Relaxed surfaces of Al2ScGa3 (P-3m1)

Miller indices refer to the conventional cell with roughly a = 5.7 Å, c = 7.2 Å. A slab's termination, or an adsorbate's site, needn't be the most stable one. Unless it was free, the lattice is the bulk crystal's, which may come from another functional.

A (0001) slab (8 Al, 12 Ga and 4 Sc atoms), relaxed in RPBE:
24
Lattice="5.8186 0 0 -2.9093 5.039 0 0 0 27.4004" pbc="T T F"
Ga 0 1.696 7.418
Ga -1.441 4.191 7.418
Ga 1.441 4.191 7.418
Sc 2.909 1.68 7.606
Al 0 0 9.772
Al -1.436 2.53 9.99
Al 1.436 2.53 9.99
Al 0 5.018 9.99
Ga 1.421 0.82 12.341
Ga 4.398 0.82 12.341
Ga 2.909 3.398 12.341
Sc 0 3.359 12.553
Sc 2.909 1.68 14.848
Ga 0 1.641 15.06
Ga -1.488 4.219 15.06
Ga 1.488 4.219 15.06
Al 2.909 0.021 17.41
Al 1.473 2.509 17.41
Al 4.346 2.509 17.41
Al 0 0 17.628
Sc 0 3.359 19.794
Ga 1.468 0.848 19.982
Ga 4.35 0.848 19.982
Ga 2.909 3.343 19.982

A (0001) slab with H added as an adsorbate (24 Al, 36 Ga, 1 H and 12 Sc atoms), relaxed in RPBE with the first 36 atoms held:
73
Lattice="0 10.0781 0 -8.7279 5.039 0 0 0 27.4004" pbc="T T F"
Ga 0 1.696 6.168
Ga -7.259 4.191 6.168
Ga -4.378 4.191 6.168
Ga -1.441 4.191 6.168
Ga -2.909 6.735 6.168
Ga -7.287 9.23 6.168
Ga -4.35 9.23 6.168
Ga -1.468 9.23 6.168
Ga -5.819 11.774 6.168
Sc -2.909 1.68 6.356
Sc -5.819 6.719 6.356
Sc 0 6.719 6.356
Al 0 0 8.522
Al -2.909 5.039 8.522
Al -5.819 10.078 8.522
Al -4.382 2.53 8.74
Al -1.436 2.53 8.74
Al -5.819 5.018 8.74
Al 0 5.018 8.74
Al -7.291 7.569 8.74
Al -4.346 7.569 8.74
Al -1.473 7.569 8.74
Al -2.909 10.057 8.74
Al -7.255 12.608 8.74
Ga -1.421 0.82 11.091
Ga -2.909 3.398 11.091
Ga -7.307 5.859 11.091
Ga -4.33 5.859 11.091
Ga -1.488 5.859 11.091
Ga -5.819 8.437 11.091
Ga 0 8.437 11.091
Ga -7.239 10.898 11.091
Ga -4.398 10.898 11.091
Sc -5.819 3.359 11.303
Sc 0 3.359 11.303
Sc -2.909 8.398 11.303
Sc -2.899 1.682 13.627
Sc -5.801 6.719 13.615
Sc -8.726 11.755 13.605
Ga -7.297 4.214 13.821
Ga -4.317 4.223 13.782
Ga -1.484 4.22 13.84
Ga -8.723 6.667 13.807
Ga -2.899 6.661 13.829
Ga -7.245 9.247 13.775
Ga -4.366 9.244 13.821
Ga -1.421 9.244 13.834
Ga -5.806 11.736 13.788
Al -5.837 5.045 16.13
Al -7.265 7.558 16.135
Al -4.317 2.548 16.16
Al -1.484 2.493 16.182
Al -0.026 5.064 16.161
Al -4.395 7.544 16.206
Al -1.432 7.544 16.175
Al -2.915 10.08 16.199
Al -5.832 10.155 16.243
Al -7.311 12.6 16.161
Al -8.726 5.043 16.464
Al -2.926 5.076 16.631
Sc -0.005 3.329 18.543
Sc -5.793 3.362 18.533
Sc -2.899 8.302 18.627
Ga -5.861 8.453 18.558
Ga -1.271 5.887 18.747
Ga -7.229 10.914 18.715
Ga -4.326 10.903 18.669
Ga -7.201 5.909 18.765
Ga -1.451 10.89 18.818
Ga -8.694 13.424 18.811
Ga -2.872 3.293 18.906
Ga -4.42 5.781 18.914
H -3.859 7.045 19.949

A (0001) slab with H added as an adsorbate (24 Al, 36 Ga, 1 H and 12 Sc atoms), relaxed in RPBE with the first 36 atoms held:
73
Lattice="0 10.0781 0 -8.7279 5.039 0 0 0 27.4004" pbc="T T F"
Ga 0 1.696 6.168
Ga -7.259 4.191 6.168
Ga -4.378 4.191 6.168
Ga -1.441 4.191 6.168
Ga -2.909 6.735 6.168
Ga -7.287 9.23 6.168
Ga -4.35 9.23 6.168
Ga -1.468 9.23 6.168
Ga -5.819 11.774 6.168
Sc -2.909 1.68 6.356
Sc -5.819 6.719 6.356
Sc 0 6.719 6.356
Al 0 0 8.522
Al -2.909 5.039 8.522
Al -5.819 10.078 8.522
Al -4.382 2.53 8.74
Al -1.436 2.53 8.74
Al -5.819 5.018 8.74
Al 0 5.018 8.74
Al -7.291 7.569 8.74
Al -4.346 7.569 8.74
Al -1.473 7.569 8.74
Al -2.909 10.057 8.74
Al -7.255 12.608 8.74
Ga -1.421 0.82 11.091
Ga -2.909 3.398 11.091
Ga -7.307 5.859 11.091
Ga -4.33 5.859 11.091
Ga -1.488 5.859 11.091
Ga -5.819 8.437 11.091
Ga 0 8.437 11.091
Ga -7.239 10.898 11.091
Ga -4.398 10.898 11.091
Sc -5.819 3.359 11.303
Sc 0 3.359 11.303
Sc -2.909 8.398 11.303
Sc -2.911 1.696 13.601
Sc -5.814 6.716 13.609
Sc -0.016 6.712 13.601
Ga -0.006 1.644 13.774
Ga -4.324 4.229 13.835
Ga -1.503 4.227 13.85
Ga -2.915 6.669 13.835
Ga -1.431 9.249 13.78
Ga -7.245 9.262 13.774
Ga -4.399 9.261 13.776
Ga -5.816 11.732 13.78
Ga -7.31 14.296 13.776
Al -4.337 2.512 16.134
Al -1.476 2.518 16.13
Al -5.838 5.058 16.114
Al -0.009 5.059 16.13
Al -7.256 7.548 16.149
Al -1.435 7.539 16.134
Al -4.39 7.566 16.114
Al -2.915 10.1 16.149
Al -7.295 12.592 16.149
Al -5.831 10.094 16.322
Al -0.02 10.081 16.322
Al -3.985 5.66 18.083
Ga -2.837 3.279 18.526
Sc -5.783 3.416 18.541
Ga -1.349 5.857 18.526
Sc -2.941 8.339 18.541
Sc -8.697 8.381 18.526
Ga -7.387 5.817 18.666
Ga -0.012 8.364 18.666
Ga -5.822 8.528 18.666
Ga -4.34 10.946 18.666
Ga -1.476 10.89 18.765
Ga -7.259 10.95 18.765
Ga -5.264 6.399 20.135
H -5.406 6.48 21.7

A (0001) slab with CO added as an adsorbate (24 Al, 1 C, 36 Ga, 1 O and 12 Sc atoms), relaxed in RPBE with the first 36 atoms held:
74
Lattice="0 10.0781 0 -8.7279 5.039 0 0 0 27.4004" pbc="T T F"
Ga 0 1.696 6.168
Ga -7.259 4.191 6.168
Ga -4.378 4.191 6.168
Ga -1.441 4.191 6.168
Ga -2.909 6.735 6.168
Ga -7.287 9.23 6.168
Ga -4.35 9.23 6.168
Ga -1.468 9.23 6.168
Ga -5.819 11.774 6.168
Sc -2.909 1.68 6.356
Sc -5.819 6.719 6.356
Sc 0 6.719 6.356
Al 0 0 8.522
Al -2.909 5.039 8.522
Al -5.819 10.078 8.522
Al -4.382 2.53 8.74
Al -1.436 2.53 8.74
Al -5.819 5.018 8.74
Al 0 5.018 8.74
Al -7.291 7.569 8.74
Al -4.346 7.569 8.74
Al -1.473 7.569 8.74
Al -2.909 10.057 8.74
Al -7.255 12.608 8.74
Ga -1.421 0.82 11.091
Ga -2.909 3.398 11.091
Ga -7.307 5.859 11.091
Ga -4.33 5.859 11.091
Ga -1.488 5.859 11.091
Ga -5.819 8.437 11.091
Ga 0 8.437 11.091
Ga -7.239 10.898 11.091
Ga -4.398 10.898 11.091
Sc -5.819 3.359 11.303
Sc 0 3.359 11.303
Sc -2.909 8.398 11.303
Sc -5.818 6.717 13.609
Sc 0 6.718 13.61
Sc -2.91 11.756 13.609
Ga 0 1.64 13.819
Ga -7.305 4.217 13.809
Ga -4.331 4.215 13.809
Ga -1.488 4.217 13.82
Ga -2.908 6.681 13.809
Ga -7.24 9.256 13.82
Ga -4.396 9.254 13.809
Ga -1.423 9.256 13.809
Ga -5.82 11.72 13.809
Al -4.341 2.509 16.166
Al -1.483 2.501 16.172
Al -5.821 5.061 16.167
Al 0 5.07 16.173
Al -7.245 7.54 16.172
Al -4.387 7.548 16.166
Al -1.435 7.542 16.167
Al -2.907 10.1 16.167
Al -7.293 12.581 16.167
Al -2.91 5.039 16.46
Al -5.818 10.078 16.46
Al 0 10.074 16.458
Sc -2.91 8.395 18.548
Sc -5.818 13.434 18.548
Sc 0 3.352 18.592
Ga -2.915 3.329 18.791
Ga -7.246 5.883 18.786
Ga -4.38 5.885 18.805
Ga -1.434 5.891 18.792
Ga -5.813 8.368 18.791
Ga 0 8.374 18.802
Ga -7.294 10.93 18.792
Ga -4.348 10.924 18.805
Ga -1.482 10.922 18.786
C 0 3.295 20.871
O 0 3.261 22.025

A (0001) slab (24 Al, 36 Ga and 12 Sc atoms), relaxed in RPBE with the first 36 atoms held:
72
Lattice="0 10.0781 0 -8.7279 5.039 0 0 0 27.4004" pbc="T T F"
Ga 0 1.696 6.168
Ga -7.259 4.191 6.168
Ga -4.378 4.191 6.168
Ga -1.441 4.191 6.168
Ga -2.909 6.735 6.168
Ga -7.287 9.23 6.168
Ga -4.35 9.23 6.168
Ga -1.468 9.23 6.168
Ga -5.819 11.774 6.168
Sc -2.909 1.68 6.356
Sc -5.819 6.719 6.356
Sc 0 6.719 6.356
Al 0 0 8.522
Al -2.909 5.039 8.522
Al -5.819 10.078 8.522
Al -4.382 2.53 8.74
Al -1.436 2.53 8.74
Al -5.819 5.018 8.74
Al 0 5.018 8.74
Al -7.291 7.569 8.74
Al -4.346 7.569 8.74
Al -1.473 7.569 8.74
Al -2.909 10.057 8.74
Al -7.255 12.608 8.74
Ga -1.421 0.82 11.091
Ga -2.909 3.398 11.091
Ga -7.307 5.859 11.091
Ga -4.33 5.859 11.091
Ga -1.488 5.859 11.091
Ga -5.819 8.437 11.091
Ga 0 8.437 11.091
Ga -7.239 10.898 11.091
Ga -4.398 10.898 11.091
Sc -5.819 3.359 11.303
Sc 0 3.359 11.303
Sc -2.909 8.398 11.303
Sc -2.909 1.68 13.614
Sc -5.819 6.719 13.614
Sc 0 6.718 13.612
Ga 0 1.642 13.821
Ga -7.306 4.218 13.821
Ga -4.331 4.218 13.821
Ga -1.488 4.218 13.822
Ga -2.909 6.681 13.82
Ga -7.24 9.257 13.822
Ga -4.396 9.257 13.821
Ga -1.422 9.257 13.821
Ga -5.819 11.72 13.82
Al -4.339 2.507 16.176
Al -1.479 2.506 16.174
Al -5.82 5.067 16.176
Al 0 5.067 16.173
Al -7.249 7.545 16.174
Al -4.389 7.546 16.176
Al -1.43 7.543 16.174
Al -2.908 10.106 16.176
Al -7.297 12.583 16.174
Al -2.91 5.04 16.466
Al -5.818 10.079 16.466
Al 0 10.077 16.463
Sc 0 3.362 18.557
Sc -2.908 8.397 18.555
Sc -5.82 13.436 18.555
Ga -1.474 0.853 18.792
Ga -2.909 3.335 18.793
Ga -7.254 5.892 18.792
Ga -4.384 5.889 18.801
Ga -1.433 5.89 18.794
Ga -5.819 8.374 18.793
Ga 0 8.376 18.797
Ga -7.294 10.929 18.794
Ga -4.344 10.928 18.801
